Relaxed point defects in AlSi29NC29 (P31m)

Each is one defect in a periodic cell, named by the atoms that it adds and removes. Nearby atoms may have rearranged, and its site needn't be the most stable one. Unless it was free, the lattice is the bulk crystal's, which may come from another functional.

One C vacancy (Al3C86N3Si87, charge +2), loosely relaxed in r2SCAN:
179
Lattice="7.9958 4.6164 0 0 9.2327 0 0 0 25.2347" pbc="T T T"
C 5.324 6.151 1.888
C 2.663 7.695 1.895
C 7.995 7.69 1.889
C 2.657 10.761 1.897
C 7.989 10.765 1.889
C 5.333 12.303 1.89
N 2.661 4.614 1.982
N 0.019 9.234 1.971
N 5.331 9.231 1.985
Si 1.768 3.086 2.547
Si 4.445 4.613 2.544
Si 1.762 6.149 2.546
Si 7.102 6.164 2.54
Si 4.455 7.696 2.547
Si 7.11 9.229 2.546
Si 4.449 10.771 2.546
Si 7.11 12.307 2.54
Si 1.778 9.23 2.561
C 1.781 3.088 4.415
C 4.436 4.623 4.415
C 1.782 6.157 4.414
C 7.113 6.154 4.412
C 4.446 7.706 4.415
C 1.773 9.239 4.421
C 7.102 9.239 4.416
C 4.447 10.771 4.415
C 7.113 12.324 4.411
Si 2.667 1.543 5.064
Si -0.001 3.08 5.061
Si 5.331 3.081 5.06
Si 2.666 4.619 5.072
Si 7.994 4.619 5.073
Si -0.001 6.158 5.061
Si 5.331 6.156 5.06
Si 2.667 7.694 5.065
Si 5.331 9.235 5.074
C 2.664 4.613 6.945
C 5.328 6.151 6.939
C 2.663 7.69 6.941
C 7.994 7.69 6.939
C 5.328 9.229 6.947
C 2.664 10.768 6.941
C 7.994 10.769 6.939
C 5.328 12.307 6.939
C 7.994 13.845 6.946
Si 1.776 3.077 7.584
Si 4.442 4.617 7.584
Si 1.776 6.155 7.583
Si 7.106 6.156 7.583
Si 4.441 7.693 7.584
Si 1.777 9.233 7.584
Si 7.107 9.233 7.583
Si 4.442 10.773 7.584
Si 7.106 12.31 7.583
C 1.777 3.082 9.465
C 4.444 4.622 9.467
C 1.777 6.161 9.465
C 7.109 6.161 9.465
C 4.443 7.699 9.466
C 1.778 9.238 9.465
C 7.109 9.238 9.465
C 4.443 10.777 9.466
C 7.109 12.315 9.465
Si 0 0.001 10.1
Si 2.665 1.54 10.101
Si -0.001 3.079 10.101
Si 5.331 3.079 10.101
Si 2.664 4.617 10.099
Si 0 6.156 10.101
Si 5.331 6.157 10.101
Si 2.665 7.695 10.1
Si 5.331 9.234 10.101
C 2.664 4.612 11.988
C 5.328 6.15 11.989
C 2.664 7.689 11.988
C 7.994 7.69 11.989
C 5.328 9.229 11.99
C 2.663 10.768 11.988
C 7.994 10.767 11.989
C 5.328 12.306 11.989
C 7.994 13.845 11.988
Si 1.776 3.077 12.617
Si 4.441 4.616 12.619
Si 1.776 6.155 12.617
Si 7.106 6.154 12.617
Si 4.441 7.693 12.618
Si 1.776 9.232 12.616
Si 7.107 9.232 12.617
Si 4.441 10.771 12.618
Si 7.107 12.31 12.617
C 1.777 3.083 14.512
C 4.443 4.622 14.514
C 1.777 6.16 14.512
C 7.108 6.161 14.511
C 4.444 7.699 14.512
C 1.778 9.238 14.511
C 7.109 9.238 14.512
C 4.444 10.777 14.513
C 7.109 12.315 14.512
Si -0.001 0.002 15.131
Si 2.665 1.54 15.131
Si -0.001 3.079 15.135
Si 5.331 3.079 15.135
Si 2.665 4.618 15.134
Si 0 6.157 15.135
Si 5.331 6.156 15.135
Si 2.665 7.695 15.131
Si 5.331 9.234 15.135
C 2.664 4.612 17.035
C 5.328 6.15 17.036
C 2.664 7.689 17.034
C 7.993 7.69 17.037
C 5.328 9.228 17.035
C 2.664 10.768 17.034
C 7.994 10.767 17.037
C 5.328 12.307 17.037
C 7.992 13.845 17.033
Si 1.776 3.079 17.649
Si 1.777 6.153 17.649
Si 7.105 6.155 17.649
Si 4.443 7.693 17.649
Si 1.775 9.232 17.639
Si 4.443 10.77 17.65
Si 7.106 12.31 17.65
Si 4.44 4.616 17.657
Si 7.105 9.233 17.653
C 1.776 3.086 19.557
C 4.44 4.621 19.563
C 1.778 6.156 19.558
C 7.106 6.162 19.558
C 4.447 7.7 19.558
C 1.776 9.238 19.554
C 7.106 9.238 19.555
C 4.448 10.774 19.558
C 7.107 12.315 19.559
Si 2.67 1.548 20.138
Si 7.985 4.619 20.149
Si 2.67 7.688 20.138
Si 5.329 3.08 20.176
Si 2.665 4.616 20.185
Si 5.329 6.155 20.176
Si 7.992 7.699 20.171
Si 5.334 9.232 20.182
Si 7.994 10.77 20.171
C 2.668 1.543 22.072
C 2.661 4.61 22.104
C 7.975 4.614 22.11
C 5.325 6.148 22.075
C 2.668 7.678 22.076
C 7.989 7.691 22.067
C 5.328 9.225 22.096
C 7.991 10.765 22.067
C 5.326 12.304 22.075
Si 1.779 9.231 22.441
Si 1.756 3.074 22.699
Si 4.451 4.613 22.718
Si 1.757 6.153 22.701
Si 7.09 6.183 22.715
Si 4.446 7.684 22.707
Si 7.117 9.231 22.711
Si 4.448 10.773 22.703
Si 7.094 12.282 22.71
C 1.718 2.992 24.588
C 4.518 4.616 24.601
C 1.716 6.242 24.589
C 7.075 6.226 24.598
C 4.391 7.642 24.591
C 7.187 9.233 24.595
C 4.396 10.816 24.588
C 7.09 12.25 24.595
Al 0.005 0.007 25.19
Si 2.694 1.602 25.228
Si 5.33 3.093 25.196
Al 2.676 4.612 25.191
Si 5.326 6.147 25.19
Si 2.697 7.62 25.229
Si 7.976 7.702 25.192
Al 5.342 9.227 25.19
Si 7.98 10.76 25.193

One C vacancy (Al3C86N3Si87, charge -2), loosely relaxed in r2SCAN:
179
Lattice="7.9958 4.6164 0 0 9.2327 0 0 0 25.2347" pbc="T T T"
C 5.372 6.22 1.854
C 2.681 7.65 1.894
N 0.122 9.019 1.907
C 7.987 10.648 1.908
C 2.664 10.742 1.908
C 5.349 12.308 1.893
N 2.7 4.598 2.011
N 5.245 9.288 1.996
Si 7.287 6.913 2.29
Si 4.527 4.665 2.504
Si 1.784 6.116 2.523
Si 4.452 7.707 2.5
Si 1.764 9.191 2.491
Si 4.415 10.801 2.527
Si 7.158 12.293 2.493
Si 1.742 3.025 2.618
Si 7.03 9.154 2.609
C 7.192 6.288 4.33
C 4.501 4.676 4.407
C 1.81 6.177 4.424
C 4.473 7.75 4.407
C 1.81 9.269 4.405
C 4.471 10.815 4.428
C 7.144 12.368 4.402
C 1.864 3.128 4.505
C 7.114 9.323 4.497
Si 0.023 0.09 4.962
Si 5.369 3.122 5.023
Si 5.413 6.223 4.977
Si 2.692 7.727 5.023
Si 2.702 1.568 5.054
Si 0.051 3.153 5.05
Si 2.731 4.659 5.058
Si 0.027 6.219 5.05
Si 5.351 9.281 5.065
C 0.021 0.045 6.91
C 5.357 3.106 6.936
C 5.372 6.192 6.916
C 2.692 7.721 6.936
C 2.694 1.559 6.958
C 0.034 3.121 6.961
C 2.704 4.655 6.959
C 0.033 6.197 6.956
C 5.349 9.263 6.963
Si 7.14 6.197 7.549
Si 7.137 12.356 7.548
Si 1.81 3.112 7.562
Si 4.483 4.658 7.552
Si 1.808 6.192 7.567
Si 4.469 7.722 7.555
Si 1.797 9.262 7.55
Si 7.136 9.273 7.565
Si 4.467 10.805 7.569
C 1.803 3.107 9.467
C 4.47 4.648 9.46
C 1.8 6.185 9.469
C 7.13 6.185 9.46
C 4.464 7.72 9.463
C 1.795 9.259 9.46
C 7.128 9.266 9.469
C 4.465 10.803 9.469
C 7.129 12.345 9.459
Si 0.018 0.025 10.085
Si 2.684 1.561 10.085
Si 0.02 3.103 10.083
Si 5.352 3.104 10.085
Si 2.689 4.641 10.084
Si 0.018 6.183 10.085
Si 5.353 6.18 10.086
Si 2.684 7.718 10.086
Si 5.35 9.256 10.087
C 0.009 0.009 11.985
C 2.673 1.545 11.984
C 0.009 3.086 11.983
C 5.34 3.086 11.985
C 2.676 4.624 11.983
C 0.009 6.164 11.985
C 5.34 6.163 11.985
C 2.674 7.702 11.985
C 5.339 9.24 11.986
Si 1.786 3.088 12.612
Si 4.451 4.627 12.614
Si 1.786 6.165 12.613
Si 7.116 6.166 12.613
Si 4.45 7.703 12.614
Si 1.785 9.242 12.614
Si 7.117 9.243 12.613
Si 4.45 10.781 12.612
Si 7.116 12.321 12.613
C 1.778 3.081 14.505
C 4.444 4.62 14.507
C 1.778 6.16 14.506
C 7.108 6.159 14.506
C 4.443 7.699 14.507
C 1.778 9.237 14.507
C 7.108 9.237 14.507
C 4.443 10.776 14.505
C 7.108 12.314 14.506
Si 2.664 1.538 15.142
Si 5.329 3.076 15.143
Si 2.663 4.615 15.14
Si 7.994 4.615 15.142
Si 5.329 6.154 15.143
Si 2.663 7.693 15.143
Si 7.994 7.692 15.142
Si 5.328 9.232 15.142
Si 7.994 10.77 15.142
C 2.651 4.599 17.026
C 5.316 6.137 17.03
C 2.651 7.675 17.03
C 7.982 7.676 17.029
C 5.317 9.216 17.029
C 2.652 10.755 17.029
C 7.984 10.752 17.029
C 5.317 12.292 17.03
C 7.983 13.83 17.028
Si 1.764 3.063 17.672
Si 4.425 4.599 17.671
Si 1.764 6.137 17.674
Si 7.094 6.138 17.67
Si 4.428 7.68 17.671
Si 1.764 9.218 17.671
Si 7.093 9.217 17.673
Si 4.428 10.756 17.674
Si 7.094 12.293 17.671
C 7.086 6.129 19.55
C 4.42 7.677 19.55
C 1.755 3.057 19.552
C 4.415 4.592 19.55
C 1.757 6.131 19.557
C 1.757 9.213 19.551
C 7.084 9.21 19.553
C 4.421 10.75 19.556
C 7.087 12.285 19.55
Si 2.638 4.585 20.217
Si 5.299 6.127 20.188
Si 2.641 7.668 20.199
Si 7.971 7.665 20.196
Si 5.307 9.208 20.212
Si 2.64 10.748 20.204
Si 7.972 10.74 20.203
Si 5.308 12.285 20.201
Si 7.976 13.814 20.202
C 5.28 6.11 22.047
C 2.625 4.567 22.107
C 7.955 7.639 22.064
C 2.631 7.651 22.069
C 5.296 9.194 22.097
C 2.629 10.735 22.079
C 7.965 10.717 22.076
C 5.3 12.271 22.072
C 7.971 13.789 22.075
Si 4.416 4.577 22.739
Si 1.74 6.124 22.745
Si 7.055 6.096 22.69
Si 4.404 7.647 22.728
Si 1.759 9.194 22.739
Si 7.086 9.175 22.744
Si 4.403 10.748 22.742
Si 7.075 12.25 22.738
Si 1.718 3.025 22.76
C 6.997 6.096 24.506
C 1.662 2.96 24.648
C 4.47 4.572 24.605
C 1.708 6.178 24.611
C 4.377 7.597 24.583
C 7.151 9.15 24.616
C 1.837 9.193 24.595
C 4.364 10.817 24.604
C 7.047 12.173 24.595
Al 2.619 4.558 25.223
Si 5.298 6.114 25.177
Si 7.871 7.524 25.199
Si 2.642 7.653 25.19
Al 5.294 9.206 25.202
Si 2.629 10.734 25.209
Si 7.966 10.688 25.201
Si 5.311 12.278 25.187
Al 7.974 13.78 25.226

One C vacancy (Al3C86N3Si87, charge -3, atomic moments summing to 0.4 μB), loosely relaxed in r2SCAN:
179
Lattice="7.9958 4.6164 0 0 9.2327 0 0 0 25.2347" pbc="T T T"
Si 0.136 3.069 0.023
Al 2.719 4.634 0.004
Al 5.384 9.233 0.008
C 2.585 1.554 1.867
C 5.315 3.086 1.89
N 2.827 4.848 1.897
C 0.01 6.124 1.898
C 5.432 6.202 1.901
C 2.669 7.725 1.898
N 5.26 9.278 2.004
N 7.982 13.743 1.993
Si 1.097 2.872 2.317
Si 4.45 4.676 2.488
Si 1.817 6.144 2.483
Si 4.464 7.728 2.509
Si 7.184 9.095 2.544
Si 1.753 9.247 2.498
Si 4.348 10.809 2.502
Si 7.097 12.257 2.51
Si 7.226 6.217 2.579
C 1.693 3.072 4.42
C 4.405 4.623 4.406
C 1.753 6.156 4.405
C 4.424 7.71 4.423
C 1.734 9.235 4.413
C 4.39 10.785 4.414
C 7.078 12.311 4.421
C 7.052 6.129 4.49
C 7.058 9.263 4.48
Si 2.599 1.568 5
Si 5.29 3.082 5.013
Si 2.607 4.581 4.974
Si 7.957 4.611 5.046
Si 5.287 6.147 5.038
Si 2.635 7.693 5.011
Si 7.947 7.694 5.041
Si 5.296 9.257 5.036
Si 7.966 10.77 5.028
C 2.63 1.53 6.942
C 5.299 3.074 6.938
C 2.631 4.609 6.928
C 2.636 7.69 6.938
C 7.968 4.607 6.961
C 5.286 6.152 6.957
C 7.952 7.689 6.97
C 5.291 9.234 6.956
C 7.971 10.772 6.953
Si 1.744 3.076 7.539
Si 4.402 4.614 7.547
Si 1.754 6.151 7.545
Si 7.071 6.154 7.556
Si 4.409 7.696 7.556
Si 1.752 9.231 7.553
Si 7.077 9.234 7.554
Si 4.404 10.774 7.551
Si 7.079 12.308 7.556
C 1.756 3.082 9.463
C 4.421 4.62 9.465
C 1.76 6.16 9.464
C 7.086 6.157 9.471
C 4.42 7.7 9.47
C 1.757 9.236 9.468
C 7.086 9.242 9.47
C 4.422 10.779 9.467
C 7.085 12.314 9.469
Si 2.645 1.541 10.078
Si 5.309 3.079 10.082
Si 2.645 4.615 10.078
Si 7.976 4.616 10.082
Si 5.309 6.155 10.081
Si 2.645 7.694 10.083
Si 7.976 7.696 10.078
Si 5.31 9.236 10.081
Si 7.978 10.773 10.081
C 2.653 1.534 11.985
C 5.319 3.073 11.987
C 2.654 4.612 11.985
C 7.984 4.612 11.987
C 5.317 6.15 11.986
C 2.654 7.689 11.988
C 7.984 7.689 11.985
C 5.318 9.229 11.986
C 7.984 10.767 11.987
Si 1.768 3.077 12.61
Si 4.433 4.615 12.612
Si 1.768 6.154 12.612
Si 7.098 6.154 12.611
Si 4.434 7.693 12.612
Si 1.768 9.232 12.612
Si 7.099 9.231 12.611
Si 4.432 10.771 12.612
Si 7.099 12.31 12.613
C 1.78 3.081 14.505
C 4.446 4.621 14.506
C 1.781 6.159 14.506
C 7.112 6.16 14.506
C 4.446 7.698 14.507
C 1.78 9.237 14.506
C 7.111 9.237 14.506
C 4.446 10.776 14.506
C 7.111 12.314 14.507
Si 0.005 3.078 15.143
Si 2.67 4.616 15.142
Si 0.005 6.155 15.144
Si 5.336 6.156 15.144
Si 2.67 7.694 15.143
Si 0.004 9.233 15.143
Si 5.335 9.233 15.143
Si 2.67 10.772 15.143
Si 5.335 12.311 15.144
C 0.014 3.071 17.028
C 2.68 4.611 17.026
C 0.013 6.149 17.029
C 5.344 6.15 17.028
C 2.68 7.688 17.028
C 0.013 9.227 17.026
C 5.345 9.227 17.026
C 2.679 10.765 17.028
C 5.345 12.304 17.028
Si 1.795 3.077 17.674
Si 4.459 4.614 17.675
Si 1.794 6.153 17.675
Si 7.125 6.152 17.676
Si 4.46 7.693 17.676
Si 1.792 9.229 17.674
Si 7.123 9.23 17.676
Si 4.46 10.768 17.674
Si 7.125 12.309 17.677
C 1.809 3.082 19.547
C 4.472 4.62 19.549
C 1.805 6.158 19.548
C 1.803 9.233 19.548
C 4.474 10.771 19.549
C 7.137 6.157 19.55
C 4.473 7.7 19.552
C 7.135 9.235 19.551
C 7.136 12.314 19.552
Si 0.031 3.077 20.203
Si 2.698 4.62 20.209
Si 0.028 6.153 20.207
Si 5.361 6.156 20.206
Si 2.695 7.692 20.204
Si 0.028 9.231 20.216
Si 5.362 9.231 20.22
Si 2.697 10.766 20.197
Si 5.359 12.309 20.205
C 0.043 3.07 22.06
C 2.707 4.621 22.077
C 0.032 6.145 22.07
C 5.37 6.155 22.069
C 2.702 7.687 22.067
C 0.031 9.224 22.091
C 5.371 9.224 22.099
C 2.705 10.756 22.052
C 5.363 12.303 22.069
Si 1.828 3.069 22.716
Si 4.495 4.621 22.742
Si 1.805 6.164 22.742
Si 7.148 6.17 22.75
Si 1.821 9.229 22.737
Si 4.472 10.775 22.746
Si 7.136 12.294 22.746
Si 4.475 7.684 22.75
Si 7.165 9.217 22.759
C 1.838 3.029 24.531
C 4.579 4.635 24.589
C 1.77 6.234 24.59
C 7.131 6.234 24.6
C 4.445 7.637 24.608
C 1.884 9.236 24.586
C 7.243 9.217 24.618
C 4.444 10.833 24.601
C 7.101 12.238 24.601
Si 0.035 6.143 25.208
Si 5.401 6.171 25.205
Si 2.694 7.701 25.198
Al 0.024 9.227 25.219
Si 2.692 10.78 25.192
Si 5.354 12.314 25.19

One C vacancy (Al3C86N3Si87, charge +1, atomic moments summing to 0.4 μB), relaxed in r2SCAN:
179
Lattice="7.9958 4.6164 0 0 9.2327 0 0 0 25.2347" pbc="T T T"
Si 2.693 7.682 0.029
Si 2.689 10.771 0.017
C 0.011 3.072 1.889
C 0.006 6.148 1.889
C 5.339 6.148 1.887
C 2.688 7.676 1.934
C 2.679 10.771 1.927
C 5.346 12.304 1.887
N 2.671 4.612 1.987
N 0.039 9.232 1.966
N 5.342 9.229 1.991
Si 1.783 3.084 2.547
Si 4.456 4.612 2.536
Si 7.12 6.153 2.525
Si 7.12 9.228 2.54
Si 4.463 10.774 2.55
Si 7.128 12.314 2.524
Si 1.778 6.146 2.55
Si 4.47 7.688 2.553
Si 1.796 9.226 2.556
C 1.789 3.089 4.422
C 4.444 4.622 4.415
C 1.789 6.152 4.424
C 7.124 6.151 4.41
C 4.46 7.704 4.425
C 1.782 9.238 4.426
C 7.111 9.238 4.417
C 4.46 10.771 4.423
C 7.123 12.324 4.408
Si 0.007 3.078 5.057
Si 2.674 4.617 5.073
Si 0.007 6.157 5.058
Si 5.342 6.154 5.057
Si 2.676 7.693 5.062
Si 0.009 9.234 5.07
Si 5.342 9.234 5.074
Si 2.675 10.774 5.062
Si 5.342 12.314 5.056
C 0.003 3.073 6.941
C 0.003 6.152 6.941
C 5.336 6.15 6.941
C 2.67 7.689 6.943
C 0.003 9.228 6.948
C 2.67 10.768 6.943
C 5.336 12.307 6.94
C 2.669 4.612 6.95
C 5.335 9.228 6.95
Si 1.78 3.076 7.583
Si 4.449 4.616 7.581
Si 1.78 6.156 7.582
Si 7.112 6.155 7.583
Si 4.447 7.692 7.583
Si 1.783 9.232 7.582
Si 7.113 9.233 7.582
Si 4.447 10.772 7.582
Si 7.111 12.309 7.583
C 1.78 3.083 9.467
C 4.446 4.621 9.465
C 1.78 6.16 9.466
C 7.11 6.161 9.467
C 4.446 7.698 9.466
C 1.781 9.238 9.466
C 7.112 9.238 9.466
C 4.446 10.778 9.466
C 7.11 12.315 9.467
Si 0.002 0.001 10.101
Si 2.667 1.54 10.101
Si 0.002 3.079 10.101
Si 5.332 3.079 10.101
Si 2.667 4.618 10.101
Si 0.002 6.156 10.101
Si 5.332 6.156 10.101
Si 2.667 7.695 10.101
Si 5.332 9.234 10.1
C 2.662 4.612 11.988
C 5.328 6.151 11.988
C 2.662 7.69 11.988
C 7.993 7.69 11.988
C 5.328 9.229 11.987
C 2.662 10.767 11.988
C 7.993 10.767 11.988
C 5.328 12.306 11.988
C 7.993 13.845 11.988
Si 1.775 3.077 12.618
Si 4.44 4.616 12.618
Si 1.775 6.155 12.618
Si 7.105 6.155 12.619
Si 4.44 7.694 12.618
Si 1.775 9.233 12.619
Si 7.105 9.233 12.618
Si 4.44 10.771 12.618
Si 7.105 12.31 12.619
C 1.775 3.083 14.509
C 4.439 4.622 14.508
C 1.775 6.161 14.509
C 7.104 6.161 14.509
C 4.439 7.7 14.508
C 1.774 9.239 14.51
C 7.105 9.239 14.509
C 4.439 10.777 14.508
C 7.104 12.316 14.509
Si 2.661 1.541 15.137
Si 5.325 3.08 15.136
Si 2.661 4.618 15.137
Si 7.991 4.618 15.136
Si 5.325 6.157 15.136
Si 2.661 7.695 15.137
Si 7.992 7.696 15.136
Si 5.326 9.234 15.135
Si 7.992 10.773 15.136
C 2.656 1.536 17.031
C 5.319 3.074 17.03
C 2.656 4.613 17.031
C 7.984 4.613 17.029
C 5.319 6.152 17.03
C 2.655 7.69 17.031
C 7.987 7.692 17.029
C 5.322 9.229 17.028
C 7.987 10.767 17.03
Si 1.768 3.08 17.654
Si 4.432 4.617 17.658
Si 1.769 6.154 17.656
Si 7.096 6.158 17.65
Si 4.434 7.696 17.655
Si 1.766 9.233 17.65
Si 7.098 9.233 17.656
Si 4.435 10.77 17.655
Si 7.097 12.308 17.65
C 7.091 6.167 19.544
C 1.759 9.24 19.547
C 7.092 12.311 19.544
C 1.767 3.087 19.552
C 4.429 4.622 19.559
C 1.768 6.158 19.555
C 4.432 7.703 19.553
C 7.096 9.239 19.552
C 4.434 10.773 19.552
Si 2.654 1.542 20.157
Si 5.315 3.078 20.175
Si 2.653 4.618 20.192
Si 7.966 4.619 20.151
Si 5.315 6.159 20.177
Si 2.653 7.698 20.161
Si 7.983 7.697 20.171
Si 5.321 9.233 20.185
Si 7.984 10.773 20.171
C 2.649 1.536 22.058
C 5.307 3.066 22.071
C 2.647 4.613 22.111
C 7.93 4.615 22.05
C 5.305 6.157 22.074
C 2.647 7.694 22.067
C 7.981 7.689 22.064
C 5.318 9.226 22.096
C 7.982 10.767 22.064
Si 1.72 9.24 22.591
Si 1.754 3.059 22.701
Si 4.441 4.614 22.713
Si 1.754 6.174 22.705
Si 7.079 6.173 22.7
Si 4.417 7.691 22.708
Si 7.111 9.232 22.708
Si 4.419 10.77 22.7
Si 7.081 12.293 22.693
C 1.73 2.964 24.598
C 4.518 4.616 24.598
C 7.087 6.214 24.59
C 1.728 6.27 24.6
C 4.392 7.645 24.598
C 7.201 9.233 24.595
C 4.395 10.811 24.592
C 7.1 12.26 24.586
Al 0.119 9.239 25.108
Si 5.338 3.093 25.185
Al 2.674 4.613 25.181
Si 5.335 6.145 25.18
Si 7.986 7.691 25.182
Al 5.351 9.226 25.18
Si 7.99 10.77 25.184

One C vacancy (Al3C86N3Si87, charge -1, atomic moments summing to 0.4 μB), loosely relaxed in r2SCAN:
179
Lattice="7.9958 4.6164 0 0 9.2327 0 0 0 25.2347" pbc="T T T"
C 5.365 6.219 1.855
C 2.666 7.642 1.888
N 0.106 9.032 1.912
C 7.974 10.633 1.906
C 2.668 10.73 1.89
C 5.347 12.304 1.888
N 2.695 4.591 1.993
N 5.228 9.285 1.99
Si 7.183 6.813 2.407
Si 4.523 4.648 2.51
Si 1.769 6.109 2.521
Si 4.428 7.712 2.506
Si 1.757 9.185 2.491
Si 4.413 10.801 2.526
Si 7.149 12.289 2.499
Si 1.781 3.011 2.564
Si 6.979 9.146 2.609
C 7.168 6.282 4.346
C 4.483 4.671 4.402
C 1.796 6.174 4.415
C 4.457 7.747 4.404
C 1.795 9.264 4.396
C 4.456 10.813 4.42
C 7.132 12.364 4.399
C 1.826 3.123 4.456
C 7.1 9.316 4.488
Si 0.014 0.077 4.974
Si 2.683 1.564 5.045
Si 5.357 3.118 5.028
Si 2.708 4.655 5.049
Si 5.381 6.22 4.996
Si 2.677 7.723 5.027
Si 0.032 3.153 5.066
Si 0.014 6.214 5.052
Si 5.333 9.278 5.069
C 0.009 0.044 6.907
C 2.681 1.563 6.943
C 5.347 3.105 6.931
C 2.692 4.648 6.945
C 0.02 6.195 6.95
C 5.359 6.19 6.916
C 2.68 7.72 6.931
C 0.023 3.119 6.959
C 5.338 9.263 6.958
Si 1.8 3.11 7.569
Si 4.47 4.653 7.556
Si 1.796 6.188 7.566
Si 7.129 6.194 7.558
Si 4.457 7.722 7.561
Si 1.787 9.263 7.552
Si 7.124 9.273 7.571
Si 4.456 10.805 7.57
Si 7.125 12.354 7.554
C 1.795 3.107 9.466
C 4.461 4.648 9.458
C 1.793 6.183 9.463
C 7.123 6.185 9.46
C 4.456 7.72 9.461
C 1.788 9.259 9.456
C 7.121 9.265 9.468
C 4.456 10.802 9.466
C 7.123 12.344 9.458
Si 0.013 0.025 10.09
Si 2.677 1.561 10.089
Si 0.014 3.103 10.09
Si 5.345 3.104 10.087
Si 2.681 4.641 10.09
Si 0.013 6.182 10.09
Si 5.345 6.179 10.09
Si 2.677 7.716 10.089
Si 5.342 9.256 10.09
C 0.005 0.009 11.986
C 2.671 1.546 11.985
C 0.006 3.086 11.986
C 5.337 3.086 11.984
C 2.673 4.624 11.986
C 0.005 6.164 11.986
C 5.337 6.163 11.986
C 2.671 7.703 11.985
C 5.335 9.241 11.986
Si 1.783 3.087 12.616
Si 4.449 4.626 12.618
Si 1.783 6.166 12.615
Si 7.113 6.166 12.618
Si 4.448 7.704 12.617
Si 1.783 9.243 12.616
Si 7.113 9.243 12.617
Si 4.448 10.782 12.616
Si 7.113 12.321 12.617
C 1.778 3.082 14.51
C 4.444 4.622 14.511
C 1.779 6.16 14.509
C 7.11 6.16 14.512
C 4.444 7.699 14.51
C 1.779 9.237 14.51
C 7.109 9.238 14.51
C 4.444 10.777 14.509
C 7.11 12.315 14.51
Si 2.665 1.538 15.144
Si 0 3.077 15.146
Si 5.331 3.077 15.144
Si 2.665 4.616 15.143
Si 0 6.155 15.144
Si 5.33 6.155 15.145
Si 2.665 7.693 15.145
Si 0 9.232 15.145
Si 5.33 9.232 15.144
C 2.657 4.599 17.033
C 5.322 6.138 17.036
C 2.657 7.677 17.035
C 7.987 7.677 17.036
C 5.322 9.217 17.033
C 2.658 10.755 17.034
C 7.988 10.753 17.035
C 5.322 12.293 17.034
C 7.988 13.832 17.034
Si 1.77 3.064 17.671
Si 4.432 4.601 17.671
Si 1.769 6.139 17.672
Si 7.1 6.138 17.672
Si 4.435 7.681 17.671
Si 1.769 9.219 17.67
Si 7.098 9.218 17.672
Si 4.435 10.756 17.673
Si 7.1 12.294 17.671
C 1.766 3.059 19.558
C 4.427 4.596 19.557
C 1.766 6.133 19.56
C 7.097 6.131 19.559
C 4.431 7.677 19.557
C 1.766 9.214 19.556
C 7.094 9.212 19.559
C 4.432 10.752 19.56
C 7.097 12.288 19.557
Si 2.651 4.59 20.209
Si 5.313 6.13 20.189
Si 2.651 7.669 20.195
Si 7.982 7.668 20.192
Si 5.317 9.209 20.207
Si 2.652 10.748 20.196
Si 7.983 10.743 20.199
Si 5.318 12.287 20.197
Si 7.985 13.817 20.202
C 2.644 4.575 22.106
C 5.303 6.116 22.062
C 7.974 7.645 22.072
C 2.644 7.653 22.07
C 5.31 9.196 22.101
C 2.646 10.735 22.076
C 7.976 10.72 22.081
C 5.313 12.274 22.074
C 7.983 13.795 22.087
Si 1.748 3.03 22.731
Si 4.435 4.581 22.733
Si 1.752 6.128 22.737
Si 7.078 6.103 22.695
Si 4.415 7.651 22.724
Si 1.773 9.195 22.731
Si 7.096 9.182 22.731
Si 4.418 10.752 22.733
Si 7.087 12.254 22.736
C 7.029 6.12 24.548
C 1.71 2.967 24.627
C 4.498 4.582 24.604
C 1.716 6.182 24.608
C 4.387 7.601 24.585
C 1.848 9.195 24.593
C 7.163 9.159 24.629
C 4.382 10.821 24.598
C 7.059 12.179 24.598
Si 7.942 7.568 25.101
Al 2.647 4.575 25.201
Si 5.309 6.127 25.173
Si 2.65 7.653 25.183
Al 5.295 9.209 25.194
Si 2.653 10.725 25.192
Si 7.979 10.702 25.203
Si 5.323 12.281 25.182
Al 7.992 13.776 25.226
